Relaxed structures from a DFT study of interstitial H near the interface of amorphous HfO2 on amorphous InGaZn4O7

They can include metastable forms and reference structures, such as a clean host or a free molecule. Learned potentials proposed many of the starting structures, and made any amorphous part.

A periodic cell (Ga11HHf40In11O157Zn44, net moment 1 μB), relaxed in r2SCAN:
264
Lattice="11 0 0 0 11 0 0 0 26.5684" pbc="T T T"
O 4.391 8.61 0.14
O 10.951 7.112 0.553
O 2.951 6.472 0.665
In 1.47 2.511 0.844
O 6.777 8.965 0.913
O 9.719 9.491 0.875
Zn 7.345 7.104 1.112
Zn 0.157 10.78 1.053
O 6.178 5.545 1.316
Zn 5.906 1.79 1.426
O 1.287 4.473 1.475
Zn 2.862 8.362 1.452
O 1.866 9.961 1.479
O 5.174 10.976 1.524
In 7.993 10.509 1.583
O 10.859 1.569 2.025
Zn 4.43 6.015 1.969
Zn 3.329 0.057 2.149
Zn 10.17 7.925 2.176
O 7.803 1.439 2.313
O 2.629 1.857 2.473
Zn 5.542 9.139 2.503
O 5.405 3.237 2.581
O 8.904 4.124 2.679
Zn 6.929 4.365 2.696
Ga 9.302 2.359 2.776
O 8.428 7.256 2.783
O 4.243 7.8 2.877
Zn 1.475 5.177 3.216
O 3.456 5.419 3.611
O 0.12 6.512 3.65
O 7.052 9.955 3.577
Zn 0.99 1.841 3.713
In 3.739 3.213 3.735
O 10.264 9.179 3.907
O 3.996 10.585 4.005
In 9.05 5.713 4.121
Zn 5.796 0.243 4.371
O 1.723 3.526 4.441
O 9.965 1.881 4.516
Zn 8.215 8.692 4.45
O 7.095 4.886 4.622
Ga 3.626 7.047 4.603
O 2.197 8.357 4.571
Zn 10.147 10.944 4.719
Ga 0.409 7.962 4.763
O 5.035 2.064 5.03
O 1.277 0.302 5.089
Ga 2.746 10.036 5.164
Zn 6.372 3.367 5.47
O 8.282 7.204 5.67
O 5.057 7.386 5.711
Zn 1.056 4.697 5.914
O 10.057 4.968 5.862
Zn 9.57 3.075 6.103
Zn 6.535 6.15 6.094
O 8.903 10.398 6.104
O 2.389 6.101 6.26
O 6.019 10.851 6.375
Ga 1.191 1.361 6.636
O 0.099 7.944 6.571
O 7.776 2.429 6.728
Zn 5.375 8.992 6.738
Zn 4.684 1.305 6.764
Ga 7.697 0.51 6.933
O 0.47 3.006 6.924
O 5.357 4.511 6.872
O 3.306 9.502 6.88
In 9.475 6.585 7.325
O 2.86 1.142 7.395
Zn 10.211 9.575 7.368
Zn 3.719 5.311 7.474
Zn 2 7.675 7.542
O 0.106 0.315 7.702
O 7.636 5.538 7.967
O 6.358 8.355 8.342
In 6.593 3.663 8.41
O 5.242 2.027 8.495
Ga 2.673 10.472 8.461
O 7.711 0.282 8.746
Zn 0.654 3.898 8.715
O 10.697 5.582 8.73
O 9.412 8.401 8.748
O 3.502 6.914 8.836
O 1.465 9.103 8.827
O 2.617 4.161 8.877
Zn 3.328 2.372 9.199
Ga 0.245 0.941 9.439
Zn 4.644 8.372 9.447
Zn 5.754 0.558 9.623
In 6.745 6.473 9.602
O 4.205 10.266 9.587
O 2.05 0.79 9.827
O 10.681 2.613 9.807
In 7.718 9.357 9.796
O 5.355 4.907 10.02
In 10.96 8.956 10.311
Zn 8.278 1.367 10.423
O 7.378 3.133 10.398
In 3.3 5.527 10.44
O 10.112 10.894 10.384
Ga 10.292 5.928 10.465
O 8.44 6.133 10.874
O 6.061 8.01 10.853
O 4.085 2.111 11.029
O 6.913 -0.001 11.093
O 0.551 7.121 11.07
Zn 5.582 3.37 11.356
O 8.949 8.877 11.495
In 3.331 10.998 11.523
Zn 8.42 4.281 11.631
O 10.422 4.562 11.722
Zn 10.768 2.637 11.767
O 1.588 9.8 11.913
O 2.292 4.61 12.062
O 3.719 6.906 12.085
Zn 2.071 7.961 12.176
Zn 9.416 10.638 12.245
O 9.082 1.611 12.291
Zn 2.746 2.682 12.379
Zn 8.309 7.399 12.543
Ga 5.173 7.963 12.573
O 4.716 9.754 12.576
Zn 6.379 10.8 12.941
O 1.023 1.826 12.953
Zn 0.571 5.45 13.068
O 5.147 4.027 13.154
O 3.711 0.952 13.45
O 6.556 7.038 13.41
O 8.184 4.116 13.554
Zn 3.487 5.132 13.606
Zn 1.053 10.863 13.678
O 6.538 1.633 13.781
O 1.396 7.116 13.779
Ga 8.271 2.285 13.864
O 9.557 6.667 13.872
O 10.214 9.976 13.872
Zn 6.482 5.098 13.968
Zn 10.749 8.127 14.327
O 7.171 9.602 14.27
O 2.944 3.224 14.367
O 10.941 4.272 14.637
Zn 4.085 10.278 14.594
Hf 4.798 2.257 14.674
O 4.527 8.218 14.708
O 2.197 9.723 14.865
Hf 1.137 2.683 14.97
O 9.327 1.538 15.175
Hf 9.28 5.261 15.331
O 3.145 5.771 15.433
Hf 2.591 7.724 15.414
Hf 8.746 10.341 15.362
Hf 6.513 7.853 15.521
O 0.985 0.842 15.578
O 7.268 5.899 15.598
O 4.76 0.702 16.009
O 5.089 3.779 16.033
O 8.472 8.357 16.102
O 8.195 3.761 16.22
O 0.647 7.97 16.153
O 7.532 0.481 16.528
O 10.241 10.015 16.626
O 1.873 3.246 16.795
Hf 1.31 10.271 16.855
O 5.404 6.589 17.01
O 5.882 9.124 16.994
Hf 3.36 4.651 17.136
H 1.152 5.527 17.099
O 9.813 6.039 17.111
Hf 8.731 2.073 17.221
O 2.908 8.77 17.183
Hf 6.595 4.718 17.364
Hf 10.088 8.047 17.46
Hf 5.845 0.086 17.656
O 10.262 3.524 18.049
O 1.937 0.682 18.081
Hf 4.49 7.936 18.186
O 10.153 1.041 18.297
O 7.241 2.865 18.324
O 3.036 6.254 18.375
Hf 0.909 2.297 18.512
O 4.881 4.269 18.491
O 0.325 9.389 18.644
O 7.686 5.802 18.731
O 8.742 8.664 18.915
O 7.497 0.292 18.996
O 4.735 9.888 18.964
O 5.089 1.494 19.205
O 2.311 3.813 19.203
Hf 9.563 5.105 19.183
O 0.286 6.839 19.321
Hf 9.358 10.605 19.565
O 5.633 7.425 19.839
Hf 4.186 3.233 20.083
Hf 1.835 5.672 20.105
Hf 7.204 1.985 20.311
Hf 7.658 7.69 20.305
O 8.651 3.627 20.37
Hf 1.061 8.772 20.379
O 0.629 1.993 20.516
O 2.391 10.31 20.569
Hf 4.351 10.97 20.556
O 10.94 4.667 20.74
O 2.727 7.566 20.674
O 8.979 1.116 20.847
O 8.973 6.395 20.937
O 5.895 3.414 21.104
O 10.871 10.34 21.054
O 3.329 1.67 21.179
O 3.567 4.984 21.203
O 8.346 9.512 21.284
O 6.16 0.515 21.428
Hf 10.01 2.736 21.569
Hf 4.684 7.371 21.677
Hf 1.581 0.717 21.845
O 4.703 9.44 21.892
O 10.95 7.974 22.061
O 6.704 7.982 22.169
O 1.397 5.917 22.325
Hf 10.21 5.891 22.476
O 5.745 5.876 22.643
O 7.854 2.531 22.668
Hf 6.586 10.036 22.718
O 10.834 1.143 22.949
O 1.724 3.229 22.948
Hf 9.885 9.863 22.852
Hf 6.537 4.059 22.973
O 1.619 9.718 23.011
Hf 2.944 4.655 23.149
O 10.296 3.933 23.206
O 8.275 5.48 23.445
O 3.574 7.279 23.375
Hf 1.545 7.702 23.452
O 4.621 3.468 23.63
O 8.279 10.88 23.559
O 2.367 0.979 23.788
O 8.838 8.257 23.782
Hf 7.105 7.071 24.1
O 5.722 0.586 24.232
Hf 0.532 2.46 24.491
O 10.963 6.718 24.478
O 6.054 8.885 24.51
Hf 7.754 1.501 24.654
O 10.768 9.681 24.749
Hf 4.061 1.873 24.856
Zn 9.133 4.137 24.901
O 2.462 5.663 24.865
O 7.177 3.571 24.974
Hf 1.835 10.421 25.01
O 9.54 2.089 25.113
O 5.596 6.107 25.259
O 2.14 8.401 25.282
Hf 3.908 7.153 25.479
O 2.393 2.908 25.58
Hf 9.851 8.093 25.642
O 10.981 4.102 25.74
O 3.661 0.018 25.773
O 8.187 6.997 25.914
O 0.815 0.878 26.055
Hf 5.559 10.176 26.067
O 7.284 0.386 26.319
Zn 5.906 4.394 26.27
O 5.105 2.598 26.382
Hf 1.09 5.639 26.404

A periodic cell (Ga11HHf40In11O157Zn44, net moment 1 μB), relaxed in r2SCAN:
264
Lattice="11 0 0 0 11 0 0 0 26.5684" pbc="T T T"
O 4.392 8.584 0.114
O 10.944 7.083 0.539
O 2.954 6.442 0.652
In 1.469 2.494 0.848
O 6.764 8.947 0.925
O 9.718 9.464 0.869
Zn 7.34 7.091 1.122
Zn 0.14 10.771 1.064
O 6.179 5.528 1.301
Zn 5.897 1.775 1.444
O 1.886 9.956 1.356
O 1.282 4.457 1.472
Zn 2.878 8.346 1.454
O 5.171 10.96 1.503
In 7.993 10.484 1.595
O 10.854 1.552 2.019
Zn 4.434 5.989 1.976
Zn 3.323 0.041 2.135
Zn 10.172 7.899 2.181
O 7.799 1.429 2.288
O 2.626 1.837 2.47
Zn 5.538 9.129 2.534
O 5.39 3.237 2.565
O 8.902 4.115 2.667
Zn 6.926 4.351 2.695
Ga 9.295 2.349 2.773
O 8.425 7.245 2.778
O 4.235 7.782 2.861
Zn 1.469 5.167 3.217
O 3.452 5.404 3.603
O 0.119 6.514 3.633
O 7.051 9.951 3.581
Zn 0.983 1.833 3.716
In 3.736 3.2 3.744
O 10.269 9.175 3.895
O 4.002 10.56 3.985
In 9.05 5.703 4.12
Zn 5.794 0.244 4.381
O 1.715 3.519 4.431
O 9.962 1.875 4.509
O 2.2 8.356 4.549
Zn 8.223 8.695 4.465
O 7.093 4.883 4.612
Ga 3.614 7.024 4.614
Zn 10.157 10.938 4.718
Ga 0.414 7.959 4.758
O 5.039 2.058 5.03
O 1.286 0.296 5.086
Ga 2.755 10.027 5.164
Zn 6.38 3.364 5.473
O 8.293 7.196 5.668
O 5.069 7.388 5.686
Zn 1.071 4.692 5.911
O 10.072 4.967 5.86
Zn 9.584 3.071 6.102
Zn 6.542 6.148 6.09
O 8.909 10.379 6.098
O 2.413 6.102 6.24
O 6.02 10.847 6.379
Ga 1.208 1.358 6.635
O 0.121 7.944 6.57
O 7.787 2.421 6.723
Zn 5.385 8.983 6.722
Zn 4.699 1.317 6.78
Ga 7.707 0.503 6.917
O 0.482 3.003 6.927
O 5.371 4.512 6.877
O 3.303 9.484 6.884
In 9.493 6.578 7.324
O 2.875 1.13 7.399
Zn 10.228 9.575 7.361
Zn 3.725 5.299 7.475
Zn 2.015 7.684 7.537
O 0.123 0.312 7.706
O 7.664 5.528 7.969
O 6.371 8.344 8.332
In 6.623 3.65 8.396
O 5.248 2.027 8.525
Ga 2.688 10.47 8.47
O 7.716 0.28 8.738
Zn 0.662 3.905 8.71
O 9.436 8.4 8.747
O 10.721 5.598 8.753
O 3.499 6.911 8.837
O 2.626 4.158 8.888
O 1.49 9.097 8.861
Zn 3.339 2.37 9.214
Ga 0.266 0.952 9.438
Zn 4.657 8.366 9.41
Zn 5.795 0.53 9.606
In 6.758 6.453 9.599
O 4.229 10.263 9.602
O 2.068 0.796 9.836
O 10.697 2.623 9.825
In 7.736 9.343 9.77
O 5.35 4.915 10.051
In 10.957 8.958 10.308
Zn 8.303 1.395 10.383
O 7.391 3.145 10.406
In 3.301 5.53 10.44
O 10.123 10.904 10.373
Ga 10.3 5.932 10.483
O 6.066 8.007 10.841
O 8.445 6.132 10.906
O 4.069 2.125 11.076
O 0.543 7.135 11.135
O 6.969 10.998 11.108
Zn 5.591 3.366 11.339
In 3.378 0.01 11.527
O 8.954 8.873 11.489
Zn 8.438 4.268 11.647
Zn 10.789 2.662 11.777
O 10.436 4.59 11.769
O 1.638 9.842 11.958
O 2.288 4.64 12.102
O 3.728 6.907 12.149
Zn 2.098 7.995 12.156
Zn 9.342 10.681 12.185
O 9.09 1.673 12.282
Zn 2.736 2.702 12.402
Zn 8.318 7.402 12.546
Ga 5.213 7.964 12.53
O 4.769 9.758 12.626
O 1.018 1.873 13.018
Zn 6.446 10.78 12.957
Zn 0.612 5.523 13.072
O 5.183 4 13.17
O 6.559 7.054 13.445
O 3.699 0.94 13.497
O 8.214 4.128 13.598
Zn 3.555 5.143 13.57
Zn 1.059 10.909 13.684
O 6.568 1.605 13.81
O 1.365 7.267 13.816
O 10.196 10.095 13.789
Ga 8.294 2.275 13.873
Zn 6.495 5.104 13.975
O 9.54 6.761 13.965
Zn 10.743 8.261 14.253
O 7.288 9.594 14.307
O 2.981 3.23 14.416
Zn 4.086 10.285 14.603
Hf 4.827 2.239 14.673
O 10.982 4.352 14.675
O 4.564 8.263 14.784
O 2.144 9.742 14.936
Hf 1.162 2.745 14.999
O 9.325 1.507 15.198
Hf 9.264 5.256 15.324
O 3.175 5.793 15.376
Hf 2.663 7.754 15.385
Hf 8.831 10.256 15.4
O 7.261 5.893 15.639
Hf 6.534 7.841 15.568
O 0.994 0.932 15.693
O 4.805 0.69 16.032
O 5.141 3.772 16.029
O 8.211 3.735 16.231
O 10.642 9.469 16.199
O 8.453 8.362 16.253
O 0.84 7.175 16.407
H 0.813 6.222 16.547
O 7.613 0.355 16.586
O 1.838 3.429 16.832
Hf 1.425 10.368 16.942
O 5.344 6.541 17.021
Hf 3.45 4.688 17.08
O 5.875 9.072 17.051
Hf 8.758 2.033 17.21
O 9.756 5.935 17.185
O 2.868 8.798 17.184
Hf 6.613 4.671 17.385
Hf 10.15 7.937 17.511
Hf 5.867 0.042 17.682
O 10.197 0.814 18.104
O 10.203 3.396 18.133
O 2.074 0.776 18.152
Hf 4.454 7.904 18.213
O 7.252 2.812 18.325
O 2.988 6.22 18.332
Hf 0.944 2.332 18.524
O 4.885 4.234 18.495
O 0.354 9.396 18.575
O 7.632 5.786 18.777
O 8.828 8.609 18.937
O 7.474 0.227 19.041
O 4.687 9.877 18.955
O 5.102 1.472 19.228
Hf 9.496 5.053 19.234
O 2.289 3.777 19.284
O 0.294 6.857 19.324
Hf 9.355 10.581 19.573
O 5.624 7.421 19.829
Hf 4.178 3.201 20.091
Hf 1.825 5.647 20.123
Hf 7.181 1.953 20.33
Hf 7.655 7.673 20.305
O 8.604 3.632 20.413
Hf 1.052 8.742 20.352
O 0.603 1.95 20.49
O 2.734 7.554 20.635
O 2.376 10.281 20.572
Hf 4.339 10.943 20.566
O 10.928 4.647 20.728
O 9.001 1.135 20.776
O 8.97 6.38 20.942
O 10.859 10.305 21.039
O 5.881 3.389 21.112
O 3.321 1.64 21.194
O 3.579 4.996 21.2
O 8.332 9.494 21.275
O 6.147 0.493 21.441
Hf 10.013 2.729 21.575
Hf 4.684 7.33 21.675
Hf 1.57 0.69 21.854
O 4.701 9.408 21.885
O 10.962 7.953 22.042
O 6.702 7.95 22.16
O 1.397 5.898 22.311
Hf 10.195 5.889 22.51
O 5.752 5.844 22.636
O 7.851 2.491 22.651
Hf 6.582 10.008 22.722
O 10.817 1.141 22.923
O 1.718 3.205 22.925
Hf 9.894 9.818 22.858
Hf 6.542 4.029 22.979
O 1.594 9.707 23.025
Hf 2.942 4.628 23.146
O 10.296 3.928 23.204
O 3.573 7.26 23.366
Hf 1.548 7.686 23.449
O 8.27 5.452 23.45
O 8.288 10.849 23.542
O 4.618 3.444 23.621
O 2.333 0.96 23.803
O 8.855 8.207 23.755
Hf 7.1 7.045 24.102
O 5.733 0.56 24.224
Hf 0.539 2.431 24.49
O 10.959 6.698 24.46
O 6.075 8.863 24.502
Hf 7.758 1.46 24.656
O 2.451 5.638 24.848
O 10.753 9.663 24.756
Hf 4.062 1.85 24.857
Zn 9.138 4.098 24.911
O 7.182 3.535 24.969
O 9.546 2.062 25.095
Hf 1.834 10.397 25.05
O 5.593 6.073 25.242
O 2.13 8.366 25.277
Hf 3.904 7.119 25.479
O 2.401 2.891 25.576
O 10.988 4.076 25.732
Hf 9.846 8.073 25.652
O 3.672 10.995 25.752
O 8.175 6.993 25.91
O 0.805 0.87 26.052
Hf 5.568 10.15 26.073
O 7.311 0.335 26.302
Zn 5.913 4.365 26.276
O 5.116 2.564 26.37
Hf 1.094 5.615 26.407

A periodic cell (Ga11HHf40In11O157Zn44, net moment 1 μB), relaxed in r2SCAN:
264
Lattice="11 0 0 0 11 0 0 0 26.5684" pbc="T T T"
O 4.388 8.587 0.101
O 2.948 6.441 0.636
O 10.938 7.103 0.555
In 1.49 2.515 0.847
O 6.751 8.952 0.929
O 9.704 9.482 0.885
Zn 7.328 7.097 1.125
Zn 0.121 10.794 1.058
O 6.164 5.538 1.308
O 1.878 9.969 1.298
Zn 2.864 8.352 1.435
Zn 5.883 1.778 1.457
O 1.278 4.472 1.465
O 5.167 10.96 1.516
In 7.971 10.491 1.606
O 10.854 1.571 2.009
Zn 4.415 5.991 1.975
Zn 3.311 0.037 2.123
Zn 10.154 7.91 2.193
O 7.789 1.437 2.286
O 2.623 1.835 2.466
Zn 5.518 9.125 2.538
O 5.375 3.241 2.573
O 8.887 4.121 2.651
Zn 6.911 4.35 2.695
Ga 9.287 2.357 2.761
O 8.407 7.248 2.782
O 4.204 7.786 2.851
Zn 1.451 5.165 3.218
O 3.436 5.397 3.59
O 0.097 6.508 3.64
O 7.027 9.95 3.587
Zn 0.969 1.824 3.711
In 3.723 3.196 3.752
O 10.246 9.168 3.908
O 3.966 10.558 3.981
In 9.032 5.696 4.112
Zn 5.758 0.218 4.404
O 1.696 3.51 4.419
O 9.938 1.87 4.498
O 2.17 8.355 4.536
Zn 8.193 8.688 4.467
O 7.082 4.867 4.612
Ga 3.577 7.014 4.609
Zn 10.121 10.937 4.714
Ga 0.392 7.949 4.77
O 5.02 2.045 5.036
O 1.255 0.288 5.08
Ga 2.723 10.02 5.162
Zn 6.369 3.346 5.479
O 8.268 7.188 5.664
O 5.036 7.375 5.676
O 10.045 4.944 5.849
Zn 1.04 4.671 5.897
Zn 9.551 3.049 6.099
Zn 6.512 6.137 6.073
O 8.871 10.378 6.095
O 2.376 6.088 6.188
O 5.971 10.82 6.398
Ga 1.183 1.33 6.639
O 0.1 7.94 6.585
O 7.759 2.398 6.733
Zn 4.675 1.313 6.788
Zn 5.305 8.944 6.786
Ga 7.658 0.481 6.931
O 0.453 2.975 6.918
O 5.359 4.49 6.875
O 3.242 9.466 6.889
In 9.469 6.556 7.303
Zn 10.166 9.558 7.349
O 2.852 1.11 7.398
Zn 3.713 5.309 7.415
Zn 2.003 7.677 7.538
O 0.114 0.266 7.715
O 7.65 5.51 7.958
In 6.606 3.64 8.415
O 6.277 8.331 8.378
O 5.221 2.022 8.537
Ga 2.662 10.452 8.488
Zn 0.648 3.885 8.693
O 10.717 5.587 8.712
O 3.506 6.878 8.721
O 7.678 0.256 8.752
O 9.38 8.395 8.753
O 2.6 4.155 8.878
O 1.489 9.065 8.924
Zn 3.308 2.369 9.203
Ga 0.239 0.935 9.437
Zn 5.768 0.516 9.606
In 6.735 6.488 9.554
Zn 4.568 8.313 9.59
O 4.199 10.249 9.629
O 2.042 0.8 9.828
O 10.655 2.611 9.798
In 7.696 9.356 9.817
O 5.374 4.923 10.07
In 10.888 8.952 10.286
Zn 8.291 1.35 10.447
O 7.373 3.107 10.44
In 3.322 5.545 10.382
Ga 10.264 5.922 10.428
O 10.081 10.934 10.409
O 8.435 6.122 10.856
O 6.248 8.061 10.89
O 6.922 0.033 11.137
O 4.009 2.171 11.076
O 0.496 7.115 11.122
Zn 5.553 3.363 11.358
In 3.362 0.048 11.53
O 3.744 7.338 11.539
O 8.991 8.896 11.521
Zn 8.425 4.28 11.601
Zn 10.732 2.626 11.74
O 10.457 4.572 11.727
O 1.567 9.948 11.981
O 2.442 4.739 12.147
Zn 2.079 8.109 12.064
Zn 9.429 10.639 12.292
O 9.095 1.598 12.392
Zn 2.697 2.713 12.439
Zn 8.26 7.401 12.486
Ga 5.2 8.025 12.496
O 4.763 9.812 12.639
Zn 0.723 5.612 12.818
O 0.964 1.897 13.001
Zn 6.437 10.856 12.998
O 5.135 3.968 13.232
O 6.498 7.014 13.375
O 3.759 0.974 13.475
O 8.23 4.177 13.547
O 1.486 7.231 13.689
Zn 1.062 10.843 13.716
Zn 3.457 4.923 13.849
O 6.631 1.659 13.924
Ga 8.347 2.35 13.942
Zn 6.479 5.108 13.899
O 9.467 6.733 13.896
O 10.182 9.978 13.967
Zn 10.779 8.089 14.294
O 7.14 9.541 14.315
O 2.845 3.123 14.454
Zn 4.083 10.284 14.577
Hf 4.791 2.25 14.71
O 0.224 4.684 14.733
O 4.499 8.134 14.668
O 2.219 9.724 14.922
Hf 0.926 2.591 15.019
O 9.735 2.209 15.214
H 0.875 5.178 15.27
Hf 9.164 5.294 15.294
Hf 2.598 7.717 15.399
O 2.902 5.706 15.533
Hf 6.449 7.838 15.495
Hf 8.751 10.091 15.471
O 1.019 0.777 15.612
O 7.198 5.918 15.583
O 4.821 0.685 16.029
O 4.969 3.791 16.092
O 0.647 7.83 16.119
O 8.04 3.8 16.223
O 8.45 8.258 16.184
O 7.729 0.547 16.422
O 10.303 9.907 16.718
O 1.694 3.293 16.807
Hf 1.36 10.23 16.922
O 5.327 6.598 16.996
O 5.904 9.127 16.995
O 9.747 5.957 17.068
Hf 8.783 2.17 17.231
Hf 3.289 4.588 17.221
O 2.923 8.754 17.178
Hf 6.544 4.751 17.388
Hf 10.203 7.907 17.545
Hf 5.9 0.078 17.652
O 1.965 0.683 18.109
O 10.217 3.508 18.107
Hf 4.47 7.933 18.203
O 10.183 1.008 18.279
O 7.266 2.889 18.348
O 2.958 6.238 18.387
Hf 0.887 2.271 18.535
O 4.868 4.298 18.539
O 7.652 5.845 18.737
O 0.513 9.231 18.677
O 8.822 8.648 18.935
O 4.728 9.929 18.932
O 7.511 0.286 18.953
O 5.12 1.513 19.206
O 2.31 3.806 19.182
Hf 9.531 5.11 19.205
O 0.156 6.647 19.173
Hf 9.348 10.607 19.57
O 5.617 7.444 19.839
Hf 4.193 3.248 20.121
Hf 1.785 5.659 20.112
Hf 7.2 2.011 20.315
Hf 7.662 7.698 20.295
O 8.617 3.658 20.429
O 0.62 2.014 20.534
Hf 1.142 8.878 20.497
Hf 4.386 0.003 20.556
O 2.421 10.387 20.634
O 2.707 7.551 20.683
O 8.971 1.143 20.816
O 10.915 4.659 20.773
O 8.949 6.401 20.957
O 5.898 3.426 21.124
O 10.858 10.383 21.054
O 3.364 1.698 21.206
O 3.511 4.942 21.224
O 8.337 9.529 21.273
O 6.184 0.525 21.421
Hf 9.99 2.753 21.597
Hf 4.693 7.376 21.695
Hf 1.592 0.802 21.905
O 4.727 9.45 21.867
O 10.958 7.953 22.043
O 6.714 7.979 22.164
O 1.382 5.887 22.336
Hf 10.177 5.898 22.508
O 5.741 5.876 22.623
O 7.846 2.532 22.685
Hf 6.613 10.032 22.708
O 1.671 3.117 22.899
Hf 9.919 9.864 22.879
O 10.811 1.139 22.974
Hf 6.53 4.065 23
O 1.55 9.695 23.01
O 10.277 3.94 23.237
Hf 2.872 4.57 23.155
O 3.58 7.33 23.38
O 8.256 5.475 23.464
Hf 1.54 7.667 23.469
O 4.596 3.463 23.626
O 8.297 10.882 23.553
O 2.388 0.928 23.819
O 8.857 8.25 23.772
Hf 7.106 7.081 24.108
O 5.727 0.597 24.222
Hf 0.486 2.443 24.532
O 10.941 6.712 24.481
O 6.087 8.9 24.495
Hf 7.739 1.484 24.667
O 2.426 5.667 24.819
O 10.752 9.7 24.789
Hf 4.07 1.855 24.865
Zn 9.112 4.134 24.934
O 7.165 3.558 24.991
O 9.52 2.084 25.149
Hf 1.837 10.397 25.07
O 5.599 6.089 25.236
O 2.113 8.37 25.293
O 2.381 2.929 25.541
Hf 3.903 7.121 25.47
O 10.963 4.103 25.748
Hf 9.841 8.1 25.666
O 3.675 0.013 25.785
O 8.172 7.014 25.917
O 0.811 0.895 26.054
Hf 5.563 10.158 26.078
O 7.295 0.345 26.307
Zn 5.899 4.38 26.29
O 5.094 2.583 26.391
Hf 1.081 5.641 26.405
